Relaxed structures: Fm-3m Rh(111) on P212121 BaSiO3(001)

4 cells of Rh(111) on 1 of BaSiO3(001), with [1-21] along [100]; the film is strained by +3.9% and −1.7% in the plane and −0.5% along its normal. The learned potential PET-MAD placed the film on the substrate, for up to three pairs of terminations. DFT then relaxed up to 6 Å on each side of the interface, with the rest of the substrate held and the rest of the film rigid, and the same atoms of each slab alone.

The interface (Ba6O18Rh24Si6), relaxed in r2SCAN+rVV10:
54
Lattice="4.5694 0 0 0 5.5765 0 0 0 43.2" pbc="T T F"
O 3.473 2.272 6.825
Ba 1.258 3.793 7.115
O 3.467 5.154 7.612
Si 3.771 1.128 7.881
O 0.84 1.173 8.262
O 3.126 1.515 9.391
Si 1.502 1.656 9.71
O 1.205 3.227 9.899
Ba 3.545 4.535 10.565
O 1.159 0.664 10.914
O 3.412 3.43 12.949
Ba 1.054 1.756 13.272
O 3.398 0.448 13.859
Si 3.098 4.471 14.122
O 1.476 4.358 14.491
O 3.761 4.007 15.581
Si 0.814 3.893 15.949
O 1.114 2.341 16.212
Ba 3.339 1.032 16.8
O 1.127 4.935 17.123
O 3.511 2.128 19.18
Ba 1.248 3.764 19.456
O 3.462 5.095 19.994
Si 3.793 1.049 20.327
O 0.839 1.079 20.731
O 3.123 1.481 21.793
Si 1.503 1.625 22.168
O 1.208 3.192 22.276
Ba 3.549 4.436 22.838
O 1.168 0.582 23.338
Rh 1.205 0.638 25.495
Rh 3.501 2.03 25.685
Rh 1.216 3.396 25.661
Rh 3.505 4.795 25.743
Rh 4.248 0.629 27.796
Rh 1.942 1.994 27.768
Rh 4.231 3.395 27.823
Rh 1.928 4.818 27.778
Rh 2.663 0.617 29.946
Rh 0.384 4.798 29.947
Rh 0.39 2.011 29.951
Rh 2.673 3.407 29.952
Rh 1.121 0.619 32.135
Rh 3.406 2.013 32.135
Rh 1.121 3.407 32.135
Rh 3.406 4.801 32.135
Rh 4.138 0.614 34.287
Rh 1.853 2.009 34.287
Rh 4.138 3.403 34.287
Rh 1.853 4.797 34.287
Rh 2.58 0.614 36.406
Rh 0.296 2.008 36.406
Rh 2.58 3.402 36.406
Rh 0.296 4.797 36.406

The strained slab of Fm-3m Rh(111) alone (Rh24), relaxed in r2SCAN+rVV10:
24
Lattice="4.5694 0 0 0 5.5765 0 0 0 24" pbc="T T F"
Rh 1.217 0.608 6.634
Rh 3.502 2.003 6.634
Rh 1.217 3.397 6.634
Rh 3.502 4.789 6.634
Rh 4.224 0.61 8.753
Rh 1.94 2.004 8.753
Rh 4.223 3.398 8.753
Rh 1.939 4.792 8.754
Rh 2.669 0.612 10.904
Rh 0.385 2.006 10.904
Rh 2.669 3.4 10.905
Rh 0.384 4.795 10.905
Rh 1.12 0.614 13.095
Rh 3.404 2.008 13.095
Rh 1.12 3.402 13.095
Rh 3.404 4.796 13.095
Rh 4.136 0.609 15.247
Rh 1.851 2.003 15.247
Rh 4.136 3.397 15.247
Rh 1.851 4.792 15.247
Rh 2.579 0.609 17.366
Rh 0.294 2.003 17.366
Rh 2.579 3.397 17.366
Rh 0.294 4.791 17.366
